Relaxed structures from a DFT study of C2H2 adsorbed on N/Ti-terminated TiN(100)

They can include metastable forms and reference structures, such as a clean host or a free molecule. Learned potentials proposed many of the starting structures, and made any amorphous part.

A slab (C2H2N48Ti48), relaxed in rev-vdW-DF2 with the first 48 atoms held:
100
Lattice="10.7848 0 0 -4.148 9.9552 0 0 0 22.5" pbc="T T F"
N 0.01 0 6
Ti 2.084 0.415 6
N 4.158 0.83 6
Ti 6.232 1.244 6
N 8.306 1.659 6
Ti -0.405 2.074 6
N 1.669 2.489 6
Ti 3.743 2.904 6
N 5.817 3.318 6
Ti 7.891 3.733 6
N -0.82 4.148 6
Ti 1.254 4.563 6
N 3.328 4.978 6
Ti 5.402 5.392 6
N 7.476 5.807 6
Ti -1.234 6.222 6
N 0.84 6.637 6
Ti 2.914 7.052 6
N 4.988 7.466 6
Ti 7.062 7.881 6
N -1.649 8.296 6
Ti 0.425 8.711 6
N 2.499 9.126 6
Ti 4.573 9.54 6
Ti 0.01 0 8.115
N 2.084 0.415 8.115
Ti 4.158 0.83 8.115
N 6.232 1.244 8.115
Ti 8.306 1.659 8.115
N -0.405 2.074 8.115
Ti 1.669 2.489 8.115
N 3.743 2.904 8.115
Ti 5.817 3.318 8.115
N 7.891 3.733 8.115
Ti -0.82 4.148 8.115
N 1.254 4.563 8.115
Ti 3.328 4.978 8.115
N 5.402 5.392 8.115
Ti 7.476 5.807 8.115
N -1.234 6.222 8.115
Ti 0.84 6.637 8.115
N 2.914 7.052 8.115
Ti 4.988 7.466 8.115
N 7.062 7.881 8.115
Ti -1.649 8.296 8.115
N 0.425 8.711 8.115
Ti 2.499 9.126 8.115
N 4.573 9.54 8.115
Ti 2.083 0.403 10.207
N 4.16 0.834 10.238
Ti 6.237 1.25 10.207
N 8.306 1.654 10.235
Ti -0.408 2.071 10.223
N 1.672 2.488 10.236
Ti 3.745 2.911 10.211
N 5.816 3.318 10.238
Ti 7.892 3.735 10.231
N -0.819 4.148 10.231
Ti 1.247 4.574 10.229
N 3.33 4.977 10.239
Ti 5.407 5.39 10.225
N 7.479 5.808 10.247
Ti -1.232 6.236 10.22
Ti 2.901 7.042 10.223
N 4.991 7.467 10.239
Ti 7.097 7.885 10.23
Ti 0.396 8.7 10.231
N 2.496 9.124 10.238
Ti 4.575 9.541 10.206
N -4.14 9.953 10.24
N 0.836 6.637 10.25
N -1.649 8.295 10.267
Ti 10.766 0.009 12.234
Ti 4.183 0.847 12.228
Ti 8.293 1.641 12.23
Ti 1.69 2.482 12.226
Ti 5.813 3.305 12.231
Ti -0.8 4.024 12.212
Ti 3.344 4.968 12.234
Ti 7.391 5.783 12.243
Ti 4.968 7.475 12.228
Ti 2.503 9.138 12.225
Ti 0.92 6.655 12.254
N 0.44 8.729 12.349
N 2.085 0.436 12.405
N 6.233 1.246 12.38
N -0.402 2.049 12.399
N 3.746 2.907 12.382
N 7.895 3.727 12.39
N 1.25 4.556 12.384
N 5.398 5.394 12.4
N -1.224 6.135 12.418
N 2.914 7.057 12.4
N 7.049 7.881 12.355
Ti -1.675 8.454 12.392
N 4.569 9.537 12.381
C -1.2 6.296 13.852
C -1.429 7.54 14.345
H -1.007 5.374 14.451
H -1.416 7.699 15.428

A slab (C2H2N48Ti48), relaxed in rev-vdW-DF2 with the first 48 atoms held:
100
Lattice="10.7848 0 0 -4.148 9.9552 0 0 0 22.5" pbc="T T F"
N 0.01 0 6
Ti 2.084 0.415 6
N 4.158 0.83 6
Ti 6.232 1.244 6
N 8.306 1.659 6
Ti -0.405 2.074 6
N 1.669 2.489 6
Ti 3.743 2.904 6
N 5.817 3.318 6
Ti 7.891 3.733 6
N -0.82 4.148 6
Ti 1.254 4.563 6
N 3.328 4.978 6
Ti 5.402 5.392 6
N 7.476 5.807 6
Ti -1.234 6.222 6
N 0.84 6.637 6
Ti 2.914 7.052 6
N 4.988 7.466 6
Ti 7.062 7.881 6
N -1.649 8.296 6
Ti 0.425 8.711 6
N 2.499 9.126 6
Ti 4.573 9.54 6
Ti 0.01 0 8.115
N 2.084 0.415 8.115
Ti 4.158 0.83 8.115
N 6.232 1.244 8.115
Ti 8.306 1.659 8.115
N -0.405 2.074 8.115
Ti 1.669 2.489 8.115
N 3.743 2.904 8.115
Ti 5.817 3.318 8.115
N 7.891 3.733 8.115
Ti -0.82 4.148 8.115
N 1.254 4.563 8.115
Ti 3.328 4.978 8.115
N 5.402 5.392 8.115
Ti 7.476 5.807 8.115
N -1.234 6.222 8.115
Ti 0.84 6.637 8.115
N 2.914 7.052 8.115
Ti 4.988 7.466 8.115
N 7.062 7.881 8.115
Ti -1.649 8.296 8.115
N 0.425 8.711 8.115
Ti 2.499 9.126 8.115
N 4.573 9.54 8.115
Ti 2.098 0.414 10.212
N 4.163 0.835 10.236
N 8.316 1.652 10.25
Ti -0.409 2.079 10.217
N 1.669 2.489 10.232
Ti 3.747 2.898 10.217
N 5.807 3.325 10.25
N -0.825 4.142 10.236
Ti 1.24 4.564 10.212
N 3.315 4.986 10.234
Ti 5.409 5.39 10.217
N 7.473 5.8 10.236
Ti -1.241 6.212 10.219
N 0.837 6.639 10.231
Ti 2.907 7.064 10.212
N 4.988 7.466 10.232
Ti 7.068 7.869 10.212
N -1.646 8.294 10.231
Ti 0.431 8.721 10.219
N 2.502 9.133 10.236
Ti 4.566 9.542 10.217
N -4.125 9.947 10.234
Ti 6.247 1.266 10.267
Ti 7.877 3.711 10.267
Ti 4.061 0.782 12.227
Ti 1.669 2.489 12.226
Ti -0.723 4.196 12.227
Ti 3.275 5.013 12.229
Ti 7.483 5.915 12.227
Ti 0.826 6.646 12.225
Ti 4.987 7.466 12.226
Ti -1.636 8.287 12.225
Ti 2.492 9.018 12.227
Ti -4.085 9.92 12.229
Ti 8.486 1.539 12.27
Ti 5.637 3.438 12.27
N 2.084 0.407 12.389
N -0.373 2.072 12.409
N 3.711 2.906 12.409
N 1.255 4.57 12.389
N 5.388 5.421 12.409
N -1.242 6.211 12.402
N 2.907 7.048 12.389
N 7.068 7.884 12.389
N 0.432 8.722 12.402
N 4.587 9.511 12.409
N 6.254 1.277 12.461
N 7.869 3.7 12.461
C 6.66 1.886 13.662
C 7.463 3.091 13.662
H 6.378 1.46 14.632
H 7.745 3.517 14.632

A slab (C2H2N48Ti48), relaxed in rev-vdW-DF2 with the first 48 atoms held:
100
Lattice="10.7848 0 0 -4.148 9.9552 0 0 0 22.5" pbc="T T F"
N 0.01 0 6
Ti 2.084 0.415 6
N 4.158 0.83 6
Ti 6.232 1.244 6
N 8.306 1.659 6
Ti -0.405 2.074 6
N 1.669 2.489 6
Ti 3.743 2.904 6
N 5.817 3.318 6
Ti 7.891 3.733 6
N -0.82 4.148 6
Ti 1.254 4.563 6
N 3.328 4.978 6
Ti 5.402 5.392 6
N 7.476 5.807 6
Ti -1.234 6.222 6
N 0.84 6.637 6
Ti 2.914 7.052 6
N 4.988 7.466 6
Ti 7.062 7.881 6
N -1.649 8.296 6
Ti 0.425 8.711 6
N 2.499 9.126 6
Ti 4.573 9.54 6
Ti 0.01 0 8.115
N 2.084 0.415 8.115
Ti 4.158 0.83 8.115
N 6.232 1.244 8.115
Ti 8.306 1.659 8.115
N -0.405 2.074 8.115
Ti 1.669 2.489 8.115
N 3.743 2.904 8.115
Ti 5.817 3.318 8.115
N 7.891 3.733 8.115
Ti -0.82 4.148 8.115
N 1.254 4.563 8.115
Ti 3.328 4.978 8.115
N 5.402 5.392 8.115
Ti 7.476 5.807 8.115
N -1.234 6.222 8.115
Ti 0.84 6.637 8.115
N 2.914 7.052 8.115
Ti 4.988 7.466 8.115
N 7.062 7.881 8.115
Ti -1.649 8.296 8.115
N 0.425 8.711 8.115
Ti 2.499 9.126 8.115
N 4.573 9.54 8.115
Ti 2.085 0.388 10.244
N 4.158 0.829 10.244
Ti 6.236 1.247 10.22
N 8.307 1.659 10.24
Ti -0.407 2.067 10.217
N 1.669 2.485 10.243
Ti 3.744 2.91 10.219
N 5.817 3.318 10.241
Ti 7.89 3.727 10.219
N -0.82 4.152 10.242
Ti 1.256 4.569 10.217
N 3.328 4.978 10.24
Ti 5.399 5.389 10.22
N 7.476 5.807 10.244
Ti -1.236 6.249 10.244
N 0.838 6.638 10.243
Ti 2.908 7.047 10.22
N 4.99 7.468 10.243
Ti 7.079 7.889 10.227
N -1.649 8.296 10.248
Ti 0.407 8.703 10.227
N 2.497 9.124 10.243
Ti 4.578 9.545 10.22
N -4.137 9.954 10.243
Ti 0.001 0 12.236
Ti 4.166 0.833 12.233
Ti 8.305 1.659 12.236
Ti 1.669 2.491 12.231
Ti 5.817 3.318 12.235
Ti -0.82 4.146 12.231
Ti 3.329 4.978 12.236
Ti 7.468 5.803 12.233
Ti 0.848 6.636 12.236
Ti 4.985 7.466 12.233
Ti 2.501 9.126 12.233
Ti -1.649 8.296 12.326
N 2.08 0.437 12.384
N 6.232 1.244 12.388
N -0.406 2.076 12.387
N 3.744 2.904 12.388
N 7.89 3.733 12.388
N 1.256 4.561 12.387
N 5.402 5.392 12.388
N -1.23 6.2 12.384
N 2.915 7.052 12.387
N 7.05 7.878 12.373
N 0.436 8.714 12.373
N 4.572 9.54 12.387
C -1.551 7.698 14.93
C -1.75 8.896 14.93
H -1.372 6.644 15.004
H -1.929 9.95 15.005

A slab (C2H2N48Ti48), relaxed in rev-vdW-DF2 with the first 48 atoms held:
100
Lattice="10.7848 0 0 -4.148 9.9552 0 0 0 22.5" pbc="T T F"
N 0.01 0 6
Ti 2.084 0.415 6
N 4.158 0.83 6
Ti 6.232 1.244 6
N 8.306 1.659 6
Ti -0.405 2.074 6
N 1.669 2.489 6
Ti 3.743 2.904 6
N 5.817 3.318 6
Ti 7.891 3.733 6
N -0.82 4.148 6
Ti 1.254 4.563 6
N 3.328 4.978 6
Ti 5.402 5.392 6
N 7.476 5.807 6
Ti -1.234 6.222 6
N 0.84 6.637 6
Ti 2.914 7.052 6
N 4.988 7.466 6
Ti 7.062 7.881 6
N -1.649 8.296 6
Ti 0.425 8.711 6
N 2.499 9.126 6
Ti 4.573 9.54 6
Ti 0.01 0 8.115
N 2.084 0.415 8.115
Ti 4.158 0.83 8.115
N 6.232 1.244 8.115
Ti 8.306 1.659 8.115
N -0.405 2.074 8.115
Ti 1.669 2.489 8.115
N 3.743 2.904 8.115
Ti 5.817 3.318 8.115
N 7.891 3.733 8.115
Ti -0.82 4.148 8.115
N 1.254 4.563 8.115
Ti 3.328 4.978 8.115
N 5.402 5.392 8.115
Ti 7.476 5.807 8.115
N -1.234 6.222 8.115
Ti 0.84 6.637 8.115
N 2.914 7.052 8.115
Ti 4.988 7.466 8.115
N 7.062 7.881 8.115
Ti -1.649 8.296 8.115
N 0.425 8.711 8.115
Ti 2.499 9.126 8.115
N 4.573 9.54 8.115
N 0.009 0.001 10.24
Ti 2.08 0.412 10.22
N 4.158 0.83 10.243
Ti 6.231 1.272 10.244
N 8.305 1.66 10.243
Ti -0.41 2.069 10.22
N 1.671 2.49 10.243
Ti 3.761 2.912 10.227
N 5.817 3.318 10.247
Ti 7.874 3.725 10.227
N -0.822 4.147 10.243
Ti 1.26 4.568 10.22
N 3.33 4.976 10.243
Ti 5.403 5.365 10.244
N 7.476 5.807 10.243
Ti -1.23 6.225 10.22
N 0.84 6.636 10.24
Ti 2.912 7.045 10.217
N 4.988 7.462 10.242
Ti 7.063 7.888 10.219
N -1.649 8.296 10.241
Ti 0.424 8.704 10.219
N 2.499 9.13 10.242
Ti 4.575 9.547 10.217
Ti 0.011 0 12.236
Ti 4.15 0.826 12.232
Ti 8.314 1.659 12.236
Ti 1.667 2.488 12.233
Ti -0.817 4.148 12.233
Ti 3.32 4.978 12.236
Ti 7.485 5.811 12.232
Ti 0.838 6.637 12.236
Ti 4.988 7.468 12.231
Ti -1.649 8.296 12.235
Ti 2.499 9.123 12.231
Ti 5.817 3.318 12.326
N 2.084 0.415 12.388
N 6.236 1.222 12.384
N -0.404 2.075 12.387
N 3.732 2.9 12.373
N 7.903 3.737 12.373
N 1.253 4.562 12.387
N 5.398 5.415 12.384
N -1.234 6.222 12.388
N 2.912 7.053 12.387
N 7.063 7.882 12.388
N 0.424 8.71 12.388
N 4.574 9.538 12.387
C 5.899 2.717 14.924
C 5.74 3.922 14.925
H 6.046 1.659 15.002
H 5.594 4.98 15.005

A slab (C2H2N48Ti48), relaxed in rev-vdW-DF2 with the first 48 atoms held:
100
Lattice="10.7848 0 0 -4.148 9.9552 0 0 0 22.5" pbc="T T F"
N 0.01 0 6
Ti 2.084 0.415 6
N 4.158 0.83 6
Ti 6.232 1.244 6
N 8.306 1.659 6
Ti -0.405 2.074 6
N 1.669 2.489 6
Ti 3.743 2.904 6
N 5.817 3.318 6
Ti 7.891 3.733 6
N -0.82 4.148 6
Ti 1.254 4.563 6
N 3.328 4.978 6
Ti 5.402 5.392 6
N 7.476 5.807 6
Ti -1.234 6.222 6
N 0.84 6.637 6
Ti 2.914 7.052 6
N 4.988 7.466 6
Ti 7.062 7.881 6
N -1.649 8.296 6
Ti 0.425 8.711 6
N 2.499 9.126 6
Ti 4.573 9.54 6
Ti 0.01 0 8.115
N 2.084 0.415 8.115
Ti 4.158 0.83 8.115
N 6.232 1.244 8.115
Ti 8.306 1.659 8.115
N -0.405 2.074 8.115
Ti 1.669 2.489 8.115
N 3.743 2.904 8.115
Ti 5.817 3.318 8.115
N 7.891 3.733 8.115
Ti -0.82 4.148 8.115
N 1.254 4.563 8.115
Ti 3.328 4.978 8.115
N 5.402 5.392 8.115
Ti 7.476 5.807 8.115
N -1.234 6.222 8.115
Ti 0.84 6.637 8.115
N 2.914 7.052 8.115
Ti 4.988 7.466 8.115
N 7.062 7.881 8.115
Ti -1.649 8.296 8.115
N 0.425 8.711 8.115
Ti 2.499 9.126 8.115
N 4.573 9.54 8.115
Ti 2.086 0.42 10.228
N 4.156 0.831 10.24
Ti 6.226 1.235 10.215
N 8.306 1.651 10.247
Ti -0.401 2.078 10.228
N 1.669 2.489 10.247
Ti 3.739 2.899 10.228
N 5.817 3.326 10.247
Ti 7.897 3.743 10.215
N -0.818 4.147 10.24
Ti 1.252 4.557 10.228
Ti 5.399 5.441 10.22
N 7.475 5.808 10.242
Ti -1.241 6.213 10.215
N 0.847 6.639 10.247
Ti 2.96 7.067 10.22
Ti 7.015 7.865 10.221
N -1.657 8.293 10.247
Ti 0.431 8.72 10.215
N 2.5 9.124 10.242
Ti 4.576 9.491 10.221
N 3.329 4.979 10.253
N 4.987 7.466 10.257
N -4.139 9.953 10.253
Ti 4.157 0.83 12.236
Ti 8.304 1.667 12.231
Ti 1.669 2.489 12.243
Ti 5.819 3.31 12.23
Ti -0.819 4.148 12.236
Ti 7.479 5.806 12.231
Ti 0.831 6.635 12.23
Ti -1.641 8.297 12.231
Ti 2.497 9.127 12.231
Ti 3.338 4.993 12.252
N 5.423 5.37 12.333
N 2.885 7.062 12.333
N 7.087 7.872 12.337
N 4.554 9.56 12.336
Ti 6.636 9.939 12.251
N 2.08 0.408 12.39
N 6.233 1.247 12.38
N -0.409 2.068 12.39
N 3.748 2.91 12.39
N 7.891 3.73 12.38
N 1.258 4.569 12.39
N -1.233 6.224 12.38
N 0.423 8.709 12.38
Ti 4.984 7.461 12.789
C 4.606 6.894 14.73
C 5.335 7.988 14.744
H 4.173 6.245 15.501
H 5.758 8.622 15.533
